Relaxed structures: Fd-3m MgSc2S4(100) on Fm-3m MgS(100)

1 cell of MgSc2S4(100) on 4 of MgS(100), with [01-1] along [011]; the film is strained by −2.6% and −2.6% in the plane and +2.7% along its normal. The learned potential PET-MAD placed the film on the substrate, for up to three pairs of terminations. DFT then relaxed up to 6 Å on each side of the interface, with the rest of the substrate held and the rest of the film rigid, and the same atoms of each slab alone.

The interface (35 Mg, 56 S and 14 Sc atoms), relaxed in r2SCAN+rVV10:
105
Lattice="7.3259 0 0 0 7.3259 0 0 0 51.2" pbc="T T F"
S 1.83 1.828 6.696
S 5.493 1.828 6.696
S 1.83 5.491 6.696
S 5.493 5.491 6.696
Mg 3.66 3.662 6.879
Mg 7.323 3.662 6.879
Mg 3.66 7.325 6.879
Mg 7.323 7.325 6.879
Mg 1.831 1.831 9.307
Mg 5.494 1.831 9.307
Mg 1.831 5.494 9.307
Mg 5.494 5.494 9.307
S -0.001 3.66 9.387
S 3.662 3.66 9.387
S -0.001 7.323 9.387
S 3.662 7.323 9.387
Mg 0 0 11.951
Mg 3.663 0 11.951
S 1.831 1.831 11.951
S 5.494 1.831 11.951
Mg 0 3.663 11.951
Mg 3.663 3.663 11.951
S 1.831 5.494 11.951
S 5.494 5.494 11.951
S 0 0 14.541
S 3.663 0 14.541
Mg 1.831 1.831 14.541
Mg 5.494 1.831 14.541
S 0 3.663 14.541
S 3.663 3.663 14.541
Mg 1.831 5.494 14.541
Mg 5.494 5.494 14.541
Mg 0 0 17.131
Mg 3.663 0 17.131
S 1.831 1.831 17.131
S 5.494 1.831 17.131
Mg 0 3.663 17.131
Mg 3.663 3.663 17.131
S 1.831 5.494 17.131
S 5.494 5.494 17.131
S 0.028 0.006 19.745
S 0.015 3.666 19.673
Mg 1.826 5.496 19.683
Mg 5.506 5.515 19.745
S 3.638 7.32 19.715
Mg 1.835 1.835 19.788
Mg 5.494 1.818 19.76
S 3.652 3.673 19.758
Mg 7.238 3.602 22.104
Mg 3.718 0.042 22.194
S 5.527 5.525 22.255
S 5.497 1.824 22.375
S 1.831 1.851 22.415
Mg 3.738 3.646 22.422
Mg 7.296 0.043 22.502
S 1.785 5.468 22.476
S 3.914 4.301 24.88
Sc 1.705 5.158 24.988
S 0.201 7.078 25.136
Mg 4.221 3.547 27.063
S 2.144 1.78 27.512
Sc 0.187 7.292 27.536
S 2.03 5.452 27.619
S 5.65 1.722 27.889
S 5.606 5.503 27.944
Sc 3.813 7.288 28.006
Mg 1.851 3.515 29.172
S 0.092 7.306 30.293
Sc 5.651 1.797 30.505
Sc 5.646 5.478 30.499
S 3.859 7.302 30.465
S 3.836 3.629 30.622
S 0.044 3.637 30.695
Mg 1.908 7.292 31.887
S 5.577 1.864 33.117
S 5.556 5.396 33.119
Sc 0.071 3.629 33.25
Sc 3.734 3.63 33.254
S 1.914 1.864 33.386
S 1.893 5.395 33.385
Mg 5.573 7.294 34.617
S 0.141 3.623 35.846
S 3.673 3.642 35.85
Sc 1.905 1.801 35.983
Sc 1.909 5.464 35.98
S 0.141 7.284 36.118
S 3.673 7.307 36.114
Mg 5.571 3.629 37.348
S 1.91 1.669 38.551
S 1.956 5.482 38.556
Sc 3.804 7.253 38.664
S 5.7 1.685 38.754
Sc 0.127 7.175 38.775
S 5.595 5.464 38.968
Mg 1.647 3.576 39.987
S 3.811 0.166 41.15
Sc 5.692 1.83 41.212
S 3.762 3.49 41.234
S 7.305 7.253 41.511
Sc 5.24 5.512 41.721
S 7.322 3.721 41.86
Mg 2.183 0.081 43
Sc 2.269 3.683 43.247
S 3.683 5.586 43.81
S 2.291 1.81 44.565

The strained slab of Fd-3m MgSc2S4(100) alone (7 Mg, 28 S and 14 Sc atoms), relaxed in r2SCAN+rVV10:
49
Lattice="7.3259 0 0 0 7.3259 0 0 0 33.6" pbc="T T F"
S 3.742 4.045 6.859
S 7.29 5.46 7.589
Sc 1.861 4.03 8.159
Mg 5.487 3.942 8.409
S 1.842 1.741 9.549
Sc 0.051 6.982 9.678
S 5.637 1.728 9.897
Sc 3.734 0.105 10.178
S 2.066 5.504 10.186
S 5.399 5.553 10.27
Mg 1.987 3.368 11.425
S 0.098 0.022 12.441
S 3.868 0.129 12.644
Sc 5.709 1.881 12.624
Sc 5.637 5.561 12.756
S 0.08 3.709 12.855
S 3.889 3.667 12.865
Mg 1.927 7.314 14.071
S 5.596 1.886 15.3
S 5.575 5.418 15.303
Sc 0.091 3.651 15.433
Sc 3.754 3.652 15.438
S 1.933 1.886 15.569
S 1.912 5.417 15.568
Mg 5.593 7.316 16.8
S 0.16 3.645 18.03
S 3.692 3.664 18.034
Sc 1.925 1.822 18.167
Sc 1.928 5.486 18.163
S 3.692 0.003 18.297
S 0.161 7.306 18.301
Mg 5.59 3.651 19.532
S 1.93 1.691 20.735
S 1.976 5.504 20.74
Sc 3.823 7.275 20.847
S 5.72 1.706 20.937
Sc 0.147 7.197 20.959
S 5.614 5.485 21.151
Mg 1.667 3.598 22.17
S 3.83 0.188 23.334
Sc 5.711 1.852 23.396
S 3.782 3.512 23.418
S 7.325 7.274 23.694
Sc 5.259 5.534 23.904
S 0.016 3.742 24.044
Mg 2.202 0.103 25.184
Sc 2.289 3.705 25.43
S 3.702 5.608 25.993
S 2.31 1.832 26.748
